Relaxed structures: Pnma Cd2GeAs4(101) on C2/c Bi2Ti4O11(100)

1 cell of Cd2GeAs4(101) on 2 of Bi2Ti4O11(100), with [010] along [010]; the film is strained by +2.5% and +2.1% in the plane and −1.6% along its normal. The learned potential PET-MAD placed the film on the substrate, for up to three pairs of terminations. DFT then relaxed up to 6 Å on each side of the interface, with the rest of the substrate held and the rest of the film rigid, and the same atoms of each slab alone.

The interface (64 As, 24 Bi, 32 Cd, 16 Ge, 132 O and 48 Ti atoms), relaxed in r2SCAN+rVV10:
316
Lattice="7.6026 0 0 0 14.9409 0 0 0 64" pbc="T T F"
O 0.897 12.089 7.676
O 4.698 12.089 7.676
Bi 2.529 13.514 7.789
Bi 6.33 13.514 7.789
O 0.992 0.028 8.467
O 4.793 0.028 8.467
O 2.89 9.566 8.896
O 6.692 9.566 8.896
Bi 0.699 11.033 9.487
Bi 4.5 11.033 9.487
O 2.816 12.539 9.655
O 6.617 12.539 9.655
O 0.941 7.75 10.077
O 4.742 7.75 10.077
Ti 0.943 0.494 10.23
Ti 4.745 0.494 10.23
Ti 2.821 8.238 10.157
Ti 6.622 8.238 10.157
O 2.855 0.276 10.386
O 6.657 0.276 10.386
O 2.841 6.326 10.982
O 6.643 6.326 10.982
O 0.959 2.046 11.245
O 4.76 2.046 11.245
O 0.952 13.799 11.221
O 4.753 13.799 11.221
Ti 0.947 6.221 11.5
Ti 4.748 6.221 11.5
O 2.845 9.29 11.579
O 6.646 9.29 11.579
Ti 2.845 13.602 11.553
Ti 6.646 13.602 11.553
O 0.912 4.558 12.257
O 4.714 4.558 12.257
O 2.929 11.907 12.282
O 6.731 11.907 12.282
Ti 0.952 2.815 12.856
Ti 4.753 2.815 12.856
O 0.939 7.163 12.995
O 4.741 7.163 12.995
Ti 2.844 10.309 13.114
Ti 6.645 10.309 13.114
O 2.853 14.481 13.115
O 6.654 14.481 13.115
O 2.848 2.563 13.291
O 6.649 2.563 13.291
O 0.956 10.121 13.456
O 4.757 10.121 13.456
O 0.937 1.188 14.295
O 4.739 1.188 14.295
O 2.864 8.659 14.295
O 6.665 8.659 14.295
Ti 2.821 0.916 14.404
Ti 6.622 0.916 14.404
Ti 0.98 8.387 14.404
Ti 4.782 8.387 14.404
O 0.98 3.974 14.948
O 4.781 3.974 14.948
Bi 3.107 5.431 14.858
Bi 6.908 5.431 14.858
O 2.821 11.444 14.948
O 6.623 11.444 14.948
Bi 0.695 12.902 14.858
Bi 4.496 12.902 14.858
O 0.902 6.822 15.629
O 4.704 6.822 15.629
O 2.899 14.292 15.629
O 6.7 14.292 15.629
O 2.803 1.829 16.199
O 6.604 1.829 16.199
O 0.998 9.3 16.199
O 4.8 9.3 16.199
O 2.881 4.677 16.879
O 6.682 4.677 16.879
O 0.921 12.148 16.879
O 4.722 12.148 16.879
Bi 1.206 3.22 16.969
Bi 5.007 3.22 16.969
Bi 2.595 10.691 16.969
Bi 6.397 10.691 16.969
Ti 2.881 0.265 17.424
Ti 6.682 0.265 17.424
Ti 0.92 7.735 17.424
Ti 4.722 7.735 17.424
O 2.838 7.463 17.533
O 6.639 7.463 17.533
O 0.963 14.934 17.533
O 4.765 14.934 17.533
O 0.942 5.995 18.403
O 4.744 5.995 18.403
O 2.859 13.466 18.403
O 6.66 13.466 18.403
O 2.848 1.547 18.782
O 6.65 1.547 18.782
Ti 2.851 5.801 18.767
Ti 6.653 5.801 18.767
O 0.953 9.018 18.782
O 4.754 9.018 18.782
Ti 0.95 13.271 18.767
Ti 4.751 13.271 18.767
O 2.763 4.129 19.558
O 6.564 4.129 19.558
O 1.038 11.599 19.558
O 4.84 11.599 19.558
Ti 2.851 2.457 20.349
Ti 6.653 2.457 20.349
O 2.848 6.71 20.335
O 6.65 6.71 20.335
Ti 0.95 9.927 20.349
Ti 4.751 9.927 20.349
O 0.953 14.181 20.335
O 4.754 14.181 20.335
O 0.942 2.263 20.714
O 4.744 2.263 20.714
O 2.859 9.733 20.714
O 6.66 9.733 20.714
O 2.838 0.794 21.584
O 6.639 0.794 21.584
O 0.963 8.265 21.584
O 4.765 8.265 21.584
Ti 0.92 0.523 21.693
Ti 4.722 0.523 21.693
Ti 2.881 7.993 21.693
Ti 6.682 7.993 21.693
Bi 1.206 5.038 22.148
Bi 5.007 5.038 22.148
Bi 2.595 12.508 22.148
Bi 6.397 12.508 22.148
O 2.881 3.58 22.237
O 6.682 3.58 22.237
O 0.921 11.051 22.237
O 4.722 11.051 22.237
O 2.803 6.428 22.918
O 6.604 6.428 22.918
O 0.998 13.899 22.918
O 4.8 13.899 22.918
O 0.902 1.436 23.488
O 4.704 1.436 23.488
O 2.899 8.906 23.488
O 6.7 8.906 23.488
O 0.98 4.284 24.169
O 4.781 4.284 24.169
O 2.821 11.754 24.169
O 6.623 11.754 24.169
Bi 3.107 2.826 24.258
Bi 6.908 2.826 24.258
Bi 0.695 10.297 24.258
Bi 4.496 10.297 24.258
Ti 2.821 7.341 24.713
Ti 6.622 7.341 24.713
Ti 0.98 14.812 24.713
Ti 4.782 14.812 24.713
O 0.935 7.086 24.788
O 4.737 7.085 24.767
O 6.657 14.504 24.855
O 2.859 14.567 24.917
O 6.642 5.599 25.648
O 2.837 5.61 25.677
O 0.959 13.08 25.734
O 4.746 13.126 25.814
O 4.842 1.231 26.014
Ti 0.944 5.434 25.955
Ti 4.752 5.44 25.968
O 0.857 1.143 26.09
O 2.859 8.55 26.147
O 6.646 8.578 26.133
Ti 2.834 12.869 26.192
Ti 6.658 12.884 26.176
O 0.863 3.78 26.749
O 4.678 3.826 26.826
O 2.88 11.153 26.852
O 6.677 11.186 26.876
O 4.78 6.457 27.537
Ti 4.766 2.145 27.562
Ti 0.963 2.161 27.573
O 0.889 6.375 27.597
Ti 2.854 9.494 27.631
Ti 6.641 9.508 27.628
O 2.848 1.87 27.829
O 2.746 13.701 27.819
O 6.766 13.775 27.771
O 6.663 2.022 28.033
O 0.964 9.369 28.14
O 4.736 9.397 28.159
Ti 2.892 0.256 28.822
Ti 6.633 0.286 28.834
O 4.764 0.472 28.762
Ti 0.943 7.532 28.94
Ti 4.783 7.525 28.944
O 6.652 8.039 29.033
O 0.961 0.642 29.079
O 2.841 7.926 29.091
O 1.131 3.336 29.391
Bi 3.085 4.641 29.383
Bi 6.936 4.659 29.393
O 4.62 3.146 29.454
O 4.897 6.147 30.201
O 0.69 6.167 30.265
O 2.995 0.742 30.682
O 6.546 0.742 30.719
Bi 0.958 1.756 31.143
O 6.747 3.51 31.301
Bi 4.766 1.92 31.351
O 2.948 4.403 31.467
As 6.722 10.482 32.036
Cd 1.382 5.644 32.365
Cd 4.533 5.689 32.355
As 6.747 4.382 32.961
Cd 0.664 12.135 33.347
Cd 5.158 12.114 33.348
As 0.99 14.779 33.509
As 4.811 14.754 33.526
As 2.927 9.109 33.848
Ge 6.73 8.934 33.921
As 1.135 7.475 34.172
As 4.721 7.483 34.193
As 2.903 2.985 34.7
Ge 6.709 2.89 34.929
As 6.706 0.358 35.02
Ge 2.905 0.485 34.961
As 0.934 11.428 35.904
As 4.921 11.416 35.909
Ge 2.922 9.984 36.128
As 1.091 3.582 36.272
As 4.721 3.583 36.268
As 6.735 9.802 36.256
Cd 1.151 6.327 36.651
Cd 4.664 6.321 36.663
As 2.91 14.873 37.333
As 2.908 8.216 37.772
Cd 0.861 13.165 37.858
Cd 4.964 13.159 37.859
Cd 1.161 1.799 38.332
Cd 4.657 1.803 38.331
As 6.711 6.743 38.42
As 6.71 0.065 38.87
Cd 0.838 8.629 39.46
Cd 4.981 8.627 39.458
As 0.914 11.316 39.832
As 4.906 11.314 39.834
As 2.912 5.155 39.984
Ge 6.714 5.029 40.178
As 1.092 3.544 40.379
As 4.734 3.543 40.38
As 2.91 14.396 40.951
Ge 2.91 11.928 41.176
Ge 6.713 14.326 41.197
As 6.711 11.858 41.424
As 0.929 7.772 42.001
As 4.894 7.768 42
Ge 2.911 6.287 42.2
As 6.715 6.157 42.393
As 1.105 0.001 42.543
As 4.717 0.003 42.539
Cd 1.179 2.693 42.919
Cd 4.64 2.691 42.921
As 2.913 11.25 43.505
As 2.908 4.571 43.958
Cd 0.861 9.521 44.044
Cd 4.964 9.515 44.045
Cd 1.161 13.095 44.517
Cd 4.657 13.099 44.517
As 6.711 3.099 44.606
As 6.71 11.362 45.055
Cd 0.838 4.984 45.646
Cd 4.981 4.983 45.644
As 0.914 7.672 46.017
As 4.906 7.67 46.02
As 2.912 1.511 46.17
Ge 6.714 1.385 46.363
As 1.092 14.841 46.565
As 4.734 14.84 46.566
As 2.91 10.752 47.137
Ge 2.91 8.284 47.362
Ge 6.713 10.682 47.383
As 6.711 8.214 47.609
As 0.929 4.128 48.187
As 4.894 4.124 48.186
Ge 2.911 2.643 48.386
As 6.715 2.513 48.579
As 1.105 11.298 48.728
As 4.717 11.3 48.725
Cd 1.179 13.99 49.105
Cd 4.64 13.987 49.107
As 2.913 7.606 49.691
As 2.908 0.927 50.144
Cd 0.861 5.877 50.23
Cd 4.964 5.871 50.23
Cd 1.161 9.451 50.703
Cd 4.657 9.455 50.703
As 6.711 14.396 50.791
As 6.711 7.697 51.28
Cd 0.863 1.338 51.834
Cd 4.927 1.309 51.865
As 4.825 4.061 52.242
As 2.983 12.759 52.223
As 0.926 4.046 52.276
Ge 6.753 12.666 52.48
As 1.119 11.212 52.639
As 4.809 11.18 52.65
As 2.875 7.371 53.461
Ge 2.88 4.88 53.603
Ge 6.682 7.168 53.69
As 6.662 4.615 53.797
As 1.023 0.178 54.271
As 4.876 0.267 54.347
Ge 2.965 13.596 54.545
As 6.725 13.653 54.75
As 1.043 7.634 55.11
As 4.719 7.62 55.107
Cd 1.372 10.28 55.132
Cd 4.48 10.268 55.143
Cd 4.901 2.723 55.318
Cd 1.486 2.354 55.51
As 2.983 4.334 56.003
As 2.94 12.028 56.38

The strained slab of Pnma Cd2GeAs4(101) alone (64 As, 32 Cd and 16 Ge atoms), relaxed in r2SCAN+rVV10:
112
Lattice="7.6026 0 0 0 14.9409 0 0 0 38.4" pbc="T T F"
As 6.75 10.553 7.068
As 6.799 3.265 7.435
Cd 5.307 5.241 7.967
Cd 1.105 4.871 8.172
As 0.91 0.014 8.345
As 4.867 -0.001 8.336
Cd 0.665 12.312 8.311
Cd 5.196 12.295 8.316
As 2.933 8.9 8.702
Ge 6.773 8.945 8.888
As 1.099 7.337 9.11
As 4.814 7.422 9.19
As 2.866 2.991 9.657
Ge 2.891 0.437 9.774
Ge 6.686 2.755 9.845
As 6.684 0.255 10.019
As 0.999 11.39 10.815
As 4.935 11.357 10.824
Ge 2.953 9.896 10.983
As 1.036 3.566 11.222
As 4.722 3.582 11.177
As 6.788 9.793 11.22
Cd 1.153 6.313 11.616
Cd 4.652 6.281 11.653
As 2.918 14.878 12.182
As 2.914 8.178 12.69
Cd 0.868 13.128 12.776
Cd 4.971 13.122 12.777
Cd 1.167 1.761 13.249
Cd 4.664 1.765 13.249
As 6.717 6.706 13.338
As 6.716 0.027 13.787
Cd 0.845 8.591 14.378
Cd 4.987 8.59 14.376
As 0.921 11.279 14.749
As 4.913 11.277 14.751
As 2.918 5.118 14.902
Ge 6.721 4.992 15.095
As 1.098 3.507 15.297
As 4.741 3.506 15.298
As 2.917 14.359 15.869
Ge 2.917 11.89 16.094
Ge 6.72 14.288 16.114
As 6.717 11.821 16.341
As 0.936 7.735 16.919
As 4.9 7.731 16.918
Ge 2.918 6.25 17.118
As 6.721 6.12 17.311
As 1.112 14.905 17.46
As 4.724 14.907 17.457
Cd 1.185 2.656 17.837
Cd 4.646 2.653 17.839
As 2.919 11.213 18.423
As 2.914 4.534 18.876
Cd 0.868 9.484 18.962
Cd 4.971 9.478 18.962
Cd 1.167 13.058 19.435
Cd 4.664 13.062 19.435
As 6.717 3.062 19.523
As 6.716 11.324 19.973
Cd 0.845 4.947 20.564
Cd 4.987 4.946 20.562
As 0.921 7.635 20.935
As 4.913 7.633 20.937
As 2.918 1.474 21.088
Ge 6.721 1.348 21.281
As 1.098 14.803 21.482
As 4.741 14.803 21.484
As 2.917 10.715 22.055
Ge 2.917 8.246 22.28
Ge 6.72 10.644 22.3
As 6.717 8.177 22.527
As 0.936 4.09 23.105
As 4.9 4.087 23.103
Ge 2.918 2.606 23.304
As 6.721 2.475 23.497
As 1.112 11.26 23.646
As 4.724 11.262 23.643
Cd 4.646 13.95 24.025
Cd 1.185 13.953 24.023
As 2.919 7.569 24.609
As 2.914 0.89 25.061
Cd 0.868 5.84 25.148
Cd 4.971 5.833 25.148
Cd 1.167 9.414 25.621
Cd 4.664 9.418 25.62
As 6.717 14.358 25.709
As 6.717 7.66 26.197
Cd 0.869 1.301 26.752
Cd 4.934 1.271 26.783
As 2.99 12.721 27.141
As 0.932 4.009 27.194
As 4.831 4.023 27.16
Ge 6.759 12.629 27.398
As 4.816 11.142 27.568
As 1.125 11.174 27.557
As 2.882 7.334 28.379
Ge 2.887 4.843 28.521
Ge 6.688 7.131 28.607
As 6.669 4.577 28.714
As 1.029 0.141 29.189
As 4.882 0.229 29.265
Ge 2.971 13.559 29.462
As 6.732 13.615 29.668
As 1.049 7.597 30.028
As 4.726 7.582 30.025
Cd 1.379 10.243 30.05
Cd 4.487 10.231 30.06
Cd 4.907 2.686 30.235
Cd 1.492 2.317 30.427
As 2.99 4.297 30.921
As 2.947 11.991 31.298
